Relaxed structures from a DFT study of Ni substituting for Si at the asymmetric 104° grain boundary (2 -3 5)/(-1 0 -1) in MnP-type NiSi

They can include metastable forms and reference structures, such as a clean host or a free molecule. Learned potentials proposed many of the starting structures, and made any amorphous part.

A form of the boundary (Ni168Si152), relaxed in r2SCAN:
320
Lattice="8.2657 0 0.0026 -1.4951 15.2944 0.0042 -2.6649 6.9307 29.9216" pbc="T T T"
Si 4.049 1.318 0.004
Si 3.769 9.517 0.232
Ni 2.818 11.617 0.274
Ni 6.895 11.575 0.262
Si -0.272 15.313 0.525
Ni 0.678 13.219 0.575
Ni 4.844 13.283 0.582
Si 0.897 8.191 0.74
Si 0.752 10.852 0.817
Ni 5.071 5.745 0.922
Si 1.925 3.691 0.953
Ni 0.999 5.81 0.96
Ni 7.106 7.413 1.247
Ni 3.023 7.489 1.239
Si 6.167 9.528 1.29
Si 7.18 5.015 1.433
Si 7.361 2.387 1.467
Si -1.349 13.242 1.805
Ni 1.791 15.282 1.759
Ni 5.975 15.338 1.767
Ni 5.289 1.619 2.039
Si 4.349 3.728 2.013
Ni 1.229 1.685 2.063
Si 4.042 11.955 2.287
Si 5.024 7.403 2.436
Si 3.927 14.589 2.392
Ni -0.057 9.48 2.489
Ni 4.143 9.567 2.489
Ni 1.988 11.167 2.813
Ni 6.16 11.217 2.799
Si 1.066 13.293 2.873
Si 2.295 6.167 2.995
Si 2.092 8.786 2.956
Ni 6.42 3.692 3.159
Ni 2.332 3.781 3.215
Si 3.269 1.646 3.337
Ni 0.149 5.446 3.344
Si -0.857 7.512 3.514
Ni 4.372 5.351 3.568
Si 0.261 3.036 3.763
Si -1.056 15.654 3.829
Si -0.098 11.136 3.996
Ni 3.119 13.247 4.077
Ni -0.936 13.288 4.085
Si 5.719 1.696 4.323
Si 5.344 9.879 4.509
Si 5.234 12.515 4.54
Ni 1.065 14.93 4.472
Ni 5.155 14.869 4.473
Ni 1.272 7.509 4.588
Ni 5.36 7.553 4.64
Si 6.464 5.412 4.679
Ni 3.21 9.23 4.971
Si 2.217 11.268 5.102
Ni -0.839 9.078 5.156
Si 3.516 4.116 5.295
Ni -0.424 1.719 5.463
Si 0.594 5.358 5.527
Ni 3.64 1.736 5.626
Ni 5.7 3.485 5.638
Ni 1.53 3.263 5.684
Si 3.078 14.833 5.737
Si 3.195 7.193 5.833
Ni 4.313 11.147 6.177
Ni 0.145 11.241 6.238
Si 0.05 16.191 6.174
Ni 4.812 5.789 6.279
Si 1.248 9.2 6.279
Si 0.305 13.616 6.301
Ni 6.467 12.77 6.435
Si 6.461 7.551 6.688
Ni 2.478 12.858 6.651
Ni 4.389 16.422 6.653
Ni 2.349 5.353 6.93
Ni 0.501 7.178 6.862
Si 6.325 10.265 6.857
Ni 7.08 5.259 6.971
Si 5.891 14.877 7.22
Ni 4.08 3.671 7.575
Si 0.453 3.804 7.588
Si 3.714 9.397 7.589
Si 6.313 3.187 7.832
Si 4.769 12.609 7.828
Ni 2.078 2.184 7.943
Si 2.601 16.673 7.968
Ni 3.585 7.102 8.155
Ni -0.288 14.959 8.163
Ni -1.815 17.006 8.202
Si 0.847 10.779 8.341
Ni 3.736 14.563 8.26
Si 5.285 5.544 8.451
Ni 1.663 8.706 8.574
Ni 5.772 8.716 8.574
Ni -1.284 11.507 8.635
Si 1.599 13.702 8.554
Ni 2.986 11.422 8.653
Ni 0.599 5.684 8.775
Si -0.42 7.709 8.81
Si 2.766 4.703 9.156
Ni 4.253 16.675 9.489
Ni 5.324 3.778 9.876
Ni 2.068 15.512 9.894
Ni 0.893 3.424 9.952
Ni 3.701 9.382 10.034
Ni -2.017 15.323 10.013
Si -0.053 16.465 9.967
Ni 3.208 2.694 10.134
Ni 6.567 6.365 10.146
Ni -0.372 9.589 10.063
Ni 0.854 12.244 10.084
Ni 4.987 12.548 10.061
Si -1.103 13.32 10.095
Ni 2.37 6.646 10.224
Si 5.753 10.385 10.234
Si 4.533 7.292 10.29
Si 7.252 2.535 10.638
Si 4.131 14.633 10.643
Si 0.348 5.549 10.947
Si 1.593 8.657 10.89
Si 2.962 11.523 10.869
Si 1.798 13.876 11.465
Si 3.23 17.104 11.495
Si -0.788 7.857 11.642
Si 6.144 4.75 11.667
Si 0.54 10.801 11.739
Si 1.956 3.026 12.056
Si -0.996 15.173 12.074
Si 3.293 6.01 12.184
Si 4.608 9.035 12.207
Si 5.935 12.123 12.172
Ni 1.11 16.089 12.194
Ni -0.205 13.005 12.322
Ni 3.864 13.054 12.333
Ni 5.202 16.129 12.25
Ni -0.113 3.845 12.4
Ni 4.07 3.881 12.39
Ni 5.424 6.901 12.429
Ni -1.563 9.946 12.394
Ni 1.237 6.971 12.491
Ni 2.574 9.938 12.505
Ni -0.834 16.996 13.65
Ni -2.211 13.923 13.693
Ni 1.855 13.948 13.74
Ni 2.028 4.751 13.767
Ni 3.365 7.758 13.833
Ni 4.7 10.843 13.764
Ni 3.223 16.997 13.755
Ni 6.106 4.776 13.889
Ni -0.823 7.816 13.911
Ni 0.5 10.869 13.921
Si 2.632 11.79 13.932
Si 3.992 14.846 13.879
Si 5.349 17.874 13.916
Si -0.034 5.647 14.029
Si 1.304 8.69 14.083
Si 1.16 16.104 14.488
Si 4.034 3.85 14.627
Si -0.186 13.043 14.575
Si 5.373 6.881 14.693
Si -1.555 9.952 14.652
Si -1.258 15.353 15.227
Si 4.301 9.191 15.345
Si 5.67 12.282 15.269
Si 0.081 18.384 15.293
Si 2.955 6.13 15.432
Si 2.811 13.545 15.837
Si 4.149 16.587 15.891
Si -1.234 4.36 16.004
Si 0.123 7.389 16.041
Si 1.483 10.444 15.988
Ni 3.615 11.366 15.999
Ni 4.938 14.418 16.009
Ni -1.991 17.458 16.031
Ni 0.75 14.476 16.088
Ni 0.892 5.237 16.165
Ni 2.26 8.286 16.18
Ni 6.326 8.311 16.227
Ni -0.585 11.392 16.157
Ni 2.087 17.483 16.154
Ni 4.949 5.238 16.271
Ni 1.541 12.296 17.415
Ni 2.878 15.264 17.43
Ni 5.678 12.288 17.526
Ni -1.309 15.333 17.491
Ni 0.045 18.353 17.53
Ni 4.228 18.389 17.52
Ni 0.251 9.18 17.587
Ni 4.32 9.229 17.598
Ni -1.087 6.106 17.67
Ni 3.005 6.145 17.726
Si -1.82 10.112 17.748
Si -0.493 13.199 17.713
Si 0.822 16.224 17.736
Si 5.111 7.062 17.846
Si 2.159 19.209 17.865
Si 3.575 11.433 18.182
Si 4.903 14.377 18.278
Si -2.029 17.484 18.253
Si 0.885 5.13 18.425
Si 2.317 8.358 18.455
Si 2.522 13.577 19.03
Si 3.766 16.686 18.973
Si 1.153 10.711 19.052
Si -0.016 7.602 19.278
Si -3.137 19.7 19.282
Si -0.418 14.942 19.631
Si -1.638 11.849 19.686
Ni 1.744 15.588 19.696
Si 5.218 8.915 19.825
Ni 3.261 9.99 19.836
Ni -2.452 15.87 19.774
Ni 0.907 19.541 19.787
Ni 6.132 6.911 19.908
Ni -0.872 9.686 19.86
Ni 4.487 12.646 19.858
Ni 0.414 12.853 19.886
Si 4.168 5.769 19.953
Ni 2.047 6.722 20.026
Ni -1.209 18.456 20.045
Ni 3.222 18.81 19.968
Ni -0.138 5.559 20.432
Si 1.349 17.531 20.764
Si 4.535 14.525 21.11
Ni 3.516 16.551 21.145
Ni 5.399 10.727 21.285
Ni 1.129 10.812 21.267
Ni -1.657 13.518 21.346
Ni 2.452 13.529 21.346
Si 2.516 8.533 21.366
Si -1.17 16.69 21.47
Si 3.268 11.455 21.58
Ni 5.93 5.228 21.719
Ni 0.379 7.672 21.661
Ni 4.403 7.275 21.758
Ni 0.53 15.132 21.765
Si 1.514 5.562 21.953
Ni 2.037 20.05 21.978
Si -0.654 9.625 22.092
Si -2.198 19.047 22.088
Si 0.401 12.837 22.332
Si 3.662 18.43 22.332
Ni 0.035 18.563 22.346
Si -1.776 7.357 22.7
Ni -2.965 16.975 22.949
Ni 1.766 16.881 22.991
Si -2.21 11.969 23.063
Ni 3.614 15.056 23.058
Si -2.346 14.683 23.233
Ni -0.274 5.813 23.267
Ni 1.637 9.376 23.269
Ni -2.352 9.464 23.485
Si 3.81 8.618 23.619
Si 2.867 13.034 23.641
Ni -0.697 16.445 23.641
Si 4.065 6.043 23.746
Ni 3.97 10.993 23.682
Ni -0.198 11.088 23.743
Si 0.92 15.041 24.087
Si 1.037 7.402 24.183
Ni 2.585 18.971 24.236
Ni -1.585 18.749 24.283
Ni 0.475 20.498 24.294
Si 3.521 16.876 24.394
Ni 4.539 20.515 24.457
Si 0.599 18.118 24.625
Si 1.898 10.967 24.818
Ni 4.954 13.156 24.765
Ni 0.905 13.004 24.95
Si -2.349 16.822 25.241
Ni -1.245 14.681 25.281
Ni 2.843 14.725 25.332
Ni 3.05 7.304 25.448
Ni -1.04 7.365 25.447
Si -1.119 9.719 25.381
Si -1.229 12.356 25.411
Si -1.604 20.538 25.597
Ni 5.051 8.946 25.836
Ni 0.996 8.987 25.844
Si 4.213 11.098 25.924
Si 5.171 6.581 26.091
Si 3.854 19.198 26.157
Si 4.972 14.722 26.406
Ni -0.257 16.884 26.352
Ni 3.966 16.788 26.576
Si 0.846 20.588 26.584
Ni 1.783 18.453 26.706
Ni -2.305 18.543 26.761
Si 1.82 16.067 26.925
Si 3.049 8.941 27.047
Si 2.023 13.448 26.965
Ni -2.045 11.017 27.122
Ni 2.127 11.067 27.108
Ni -0.028 12.667 27.431
Ni 4.172 12.754 27.431
Si 0.188 7.645 27.528
Si -0.909 14.831 27.484
Si 0.073 10.279 27.633
Si -0.234 18.506 27.907
Ni 2.886 20.549 27.857
Ni -1.174 20.616 27.881
Si 5.464 8.992 28.115
Ni -1.86 6.897 28.154
Ni 2.324 6.953 28.161
Si -3.065 17.22 28.487
Si -3.246 19.847 28.453
Si -2.052 12.706 28.63
Ni 1.092 14.745 28.681
Ni -2.991 14.822 28.673
Ni 3.116 16.424 28.96
Ni -0.956 16.489 28.999
Si 2.19 18.544 28.968
Si 3.363 11.382 29.103
Si 3.218 14.043 29.181
Ni -0.729 8.951 29.338
Ni 3.437 9.015 29.345
Si 4.387 6.921 29.396
Ni 1.297 10.617 29.646
Ni -2.78 10.659 29.659
Si 0.346 12.717 29.689
Si 0.066 20.917 29.917

A form of the boundary (Ni168Si152), relaxed in r2SCAN:
320
Lattice="8.2657 0 -0.0069 -1.4951 15.2944 0.0062 -2.6285 6.9287 29.9247" pbc="T T T"
Si 4.04 1.308 0.005
Si 3.769 9.517 0.231
Ni 2.818 11.617 0.274
Ni 6.895 11.576 0.261
Si -0.272 15.313 0.524
Ni 0.678 13.219 0.575
Ni 4.844 13.283 0.582
Si 0.897 8.191 0.739
Si 0.752 10.852 0.817
Ni 5.071 5.745 0.921
Si 1.925 3.691 0.952
Ni 0.999 5.81 0.96
Ni 7.106 7.412 1.247
Ni 3.024 7.489 1.238
Si 6.167 9.528 1.289
Si 7.18 5.014 1.432
Si 7.361 2.387 1.466
Si -1.348 13.242 1.805
Ni 1.791 15.282 1.758
Ni 5.975 15.337 1.767
Ni 5.29 1.618 2.039
Si 4.349 3.728 2.012
Ni 1.229 1.685 2.062
Si 4.042 11.955 2.287
Si 5.025 7.403 2.436
Si 3.927 14.589 2.391
Ni -0.057 9.48 2.489
Ni 4.143 9.567 2.489
Ni 1.988 11.167 2.812
Ni 6.161 11.217 2.798
Si 1.067 13.293 2.872
Si 2.296 6.167 2.994
Si 2.093 8.786 2.955
Ni 6.42 3.692 3.158
Ni 2.332 3.781 3.214
Si 3.27 1.646 3.336
Ni 0.149 5.446 3.343
Si -0.857 7.512 3.513
Ni 4.373 5.35 3.567
Si 0.261 3.036 3.762
Si -1.055 15.653 3.829
Si -0.097 11.136 3.996
Ni 3.12 13.247 4.076
Ni -0.935 13.288 4.084
Si 5.72 1.696 4.322
Si 5.345 9.879 4.509
Si 5.235 12.515 4.539
Ni 1.066 14.93 4.472
Ni 5.156 14.868 4.473
Ni 1.272 7.509 4.587
Ni 5.36 7.553 4.639
Si 6.464 5.412 4.678
Ni 3.21 9.23 4.97
Si 2.217 11.268 5.102
Ni -0.838 9.078 5.154
Si 3.516 4.115 5.295
Ni -0.423 1.718 5.463
Si 0.595 5.358 5.525
Ni 3.641 1.736 5.626
Ni 5.701 3.485 5.636
Ni 1.531 3.263 5.683
Si 3.079 14.832 5.737
Si 3.194 7.194 5.835
Ni 4.313 11.146 6.177
Ni 0.145 11.241 6.238
Si 0.051 16.191 6.174
Ni 4.813 5.789 6.278
Si 1.248 9.2 6.279
Si 0.306 13.616 6.301
Ni 6.468 12.771 6.434
Si 6.463 7.551 6.686
Ni 2.479 12.858 6.651
Ni 4.39 16.423 6.653
Ni 2.349 5.352 6.929
Ni 0.503 7.178 6.861
Si 6.326 10.265 6.857
Ni 7.08 5.259 6.97
Si 5.892 14.879 7.218
Ni 4.081 3.671 7.574
Si 0.454 3.804 7.587
Si 3.715 9.395 7.588
Si 6.314 3.187 7.831
Si 4.77 12.61 7.828
Ni 2.079 2.185 7.942
Si 2.601 16.672 7.967
Ni 3.585 7.1 8.155
Ni -0.288 14.959 8.162
Ni -1.814 17.006 8.201
Si 0.848 10.778 8.34
Ni 3.736 14.563 8.258
Si 5.287 5.544 8.449
Ni 1.664 8.705 8.573
Ni 5.773 8.715 8.573
Ni -1.282 11.508 8.634
Si 1.6 13.702 8.554
Ni 2.988 11.42 8.652
Ni 0.6 5.683 8.774
Si -0.419 7.709 8.809
Si 2.768 4.703 9.155
Ni 4.254 16.675 9.487
Ni 5.325 3.778 9.875
Ni 2.07 15.512 9.894
Ni 0.895 3.424 9.952
Ni 3.702 9.381 10.034
Ni -2.015 15.323 10.012
Si -0.051 16.465 9.967
Ni 3.21 2.693 10.132
Ni 6.569 6.363 10.146
Ni -0.371 9.588 10.062
Ni 0.855 12.244 10.083
Ni 4.988 12.548 10.06
Si -1.102 13.319 10.095
Ni 2.372 6.646 10.224
Si 5.754 10.385 10.233
Si 4.534 7.291 10.289
Si 7.254 2.533 10.638
Si 4.133 14.632 10.642
Si 0.35 5.547 10.946
Si 1.595 8.657 10.89
Si 2.963 11.523 10.868
Si 1.8 13.875 11.465
Si 3.232 17.103 11.494
Si -0.786 7.856 11.641
Si 6.145 4.749 11.667
Si 0.541 10.801 11.738
Si 1.958 3.025 12.055
Si -0.994 15.172 12.074
Si 3.294 6.009 12.184
Si 4.61 9.035 12.207
Si 5.936 12.122 12.171
Ni 1.111 16.089 12.193
Ni 5.204 16.128 12.25
Ni -0.204 13.005 12.322
Ni 3.866 13.054 12.333
Ni -0.111 3.844 12.399
Ni 4.071 3.88 12.39
Ni 5.426 6.9 12.428
Ni -1.562 9.945 12.393
Ni 1.238 6.97 12.49
Ni 2.576 9.938 12.505
Ni -0.833 16.995 13.649
Ni -2.21 13.922 13.692
Ni 1.856 13.947 13.74
Ni 2.029 4.75 13.766
Ni 3.366 7.758 13.832
Ni 4.702 10.842 13.763
Ni 3.224 16.996 13.754
Ni 6.107 4.776 13.889
Ni -0.822 7.815 13.91
Ni 0.501 10.868 13.92
Si 2.633 11.789 13.931
Si 3.993 14.845 13.878
Si 5.35 17.873 13.916
Si -0.033 5.647 14.029
Si 1.305 8.689 14.082
Si 1.161 16.103 14.488
Si 4.036 3.849 14.626
Si -0.185 13.043 14.575
Si 5.374 6.881 14.692
Si -1.554 9.951 14.651
Si -1.232 15.342 15.232
Si 4.327 9.18 15.349
Si 5.696 12.272 15.273
Si 0.106 18.374 15.298
Si 2.981 6.12 15.437
Si 2.837 13.534 15.842
Si 4.175 16.576 15.895
Si -1.208 4.35 16.009
Si 0.149 7.378 16.046
Si 1.509 10.434 15.993
Ni 3.641 11.355 16.004
Ni 4.964 14.408 16.014
Ni -1.965 17.447 16.035
Ni 0.776 14.466 16.092
Ni 0.918 5.227 16.17
Ni 2.286 8.276 16.184
Ni 6.352 8.301 16.232
Ni -0.56 11.381 16.161
Ni 2.113 17.473 16.159
Ni 4.975 5.228 16.275
Ni 1.567 12.285 17.419
Ni 2.904 15.254 17.434
Ni 5.704 12.278 17.531
Ni -1.284 15.323 17.496
Ni 0.071 18.343 17.535
Ni 4.253 18.379 17.525
Ni 0.276 9.17 17.592
Ni 4.346 9.218 17.602
Ni -1.062 6.095 17.675
Ni 3.031 6.134 17.731
Si -0.467 13.188 17.717
Si 0.848 16.214 17.74
Si -1.794 10.101 17.753
Si 5.136 7.051 17.85
Si 2.185 19.198 17.869
Si 3.601 11.422 18.186
Si 4.928 14.367 18.283
Si -2.003 17.474 18.257
Si 0.91 5.12 18.43
Si 2.342 8.348 18.46
Si 2.547 13.566 19.034
Si 3.792 16.676 18.978
Si 1.179 10.7 19.056
Si 0.01 7.591 19.282
Si -3.112 19.69 19.286
Si -0.392 14.932 19.635
Si -1.612 11.838 19.691
Ni 1.77 15.578 19.7
Si 5.244 8.904 19.829
Ni 3.287 9.979 19.841
Ni -2.427 15.86 19.778
Ni 0.932 19.53 19.792
Ni 6.157 6.9 19.912
Ni -0.846 9.675 19.864
Ni 4.513 12.635 19.862
Ni 0.44 12.842 19.89
Si 4.193 5.758 19.958
Ni 2.072 6.711 20.03
Ni -1.183 18.445 20.049
Ni 3.247 18.799 19.972
Ni -0.112 5.548 20.437
Si 1.374 17.52 20.769
Si 4.561 14.515 21.115
Ni 3.542 16.54 21.15
Ni 5.424 10.716 21.29
Ni 1.154 10.803 21.272
Si 2.542 8.521 21.37
Ni -1.631 13.508 21.351
Ni 2.478 13.518 21.351
Si -1.145 16.679 21.475
Si 3.294 11.445 21.584
Ni 5.956 5.217 21.723
Ni 0.406 7.66 21.666
Ni 4.43 7.264 21.762
Ni 0.557 15.123 21.769
Si 1.541 5.551 21.957
Ni 2.063 20.038 21.982
Si -0.628 9.613 22.097
Si -2.172 19.036 22.093
Si 0.427 12.828 22.336
Si 3.688 18.419 22.337
Ni 0.061 18.552 22.35
Si -1.75 7.344 22.706
Ni 1.793 16.872 22.995
Ni -2.938 16.964 22.954
Si -2.184 11.958 23.068
Ni 3.639 15.046 23.063
Si -2.321 14.672 23.238
Ni -0.248 5.801 23.271
Ni 1.663 9.365 23.273
Ni -2.326 9.452 23.49
Si 3.836 8.608 23.624
Si 2.895 13.023 23.645
Ni -0.671 16.434 23.646
Ni 3.997 10.982 23.687
Ni -0.171 11.077 23.747
Si 4.091 6.032 23.75
Si 0.948 15.029 24.089
Si 1.063 7.391 24.187
Ni 2.612 18.96 24.241
Ni -1.559 18.738 24.288
Ni 0.501 20.488 24.298
Si 3.547 16.865 24.399
Ni 4.565 20.505 24.462
Si 0.626 18.108 24.63
Si 1.925 10.956 24.822
Ni 4.98 13.145 24.77
Ni 0.932 12.993 24.954
Si -2.322 16.811 25.246
Ni -1.218 14.67 25.285
Ni 2.87 14.714 25.337
Si -1.093 9.709 25.385
Si -1.203 12.345 25.415
Ni 3.076 7.293 25.452
Ni -1.014 7.355 25.451
Si -1.578 20.527 25.602
Ni 5.077 8.935 25.84
Ni 1.022 8.976 25.848
Si 4.24 11.087 25.928
Si 5.197 6.57 26.096
Si 3.881 19.188 26.162
Si 4.999 14.711 26.411
Ni -0.231 16.873 26.357
Ni 3.993 16.777 26.581
Si 0.872 20.577 26.588
Ni 1.81 18.442 26.71
Ni -2.278 18.532 26.766
Si 1.846 16.056 26.93
Si 2.049 13.437 26.969
Si 3.075 8.93 27.052
Ni -2.018 11.006 27.126
Ni 2.154 11.056 27.112
Ni -0.001 12.656 27.436
Ni 4.199 12.743 27.435
Si 0.215 7.635 27.533
Si -0.882 14.82 27.488
Si 0.1 10.268 27.637
Si -0.207 18.495 27.912
Ni 2.913 20.538 27.862
Ni -1.148 20.605 27.885
Si 5.49 8.981 28.119
Ni -1.833 6.886 28.158
Ni 2.351 6.942 28.166
Si -3.038 17.209 28.492
Si -3.219 19.836 28.458
Si -2.025 12.695 28.635
Ni 1.118 14.734 28.686
Ni -2.964 14.811 28.678
Ni 3.143 16.413 28.965
Ni -0.929 16.478 29.003
Si 2.217 18.533 28.972
Si 3.39 11.371 29.107
Si 3.245 14.032 29.185
Ni -0.702 8.94 29.342
Ni 3.464 9.004 29.349
Si 4.414 6.91 29.4
Ni -2.753 10.648 29.663
Ni 1.324 10.606 29.65
Si 0.373 12.706 29.693
Si 0.102 20.915 29.919
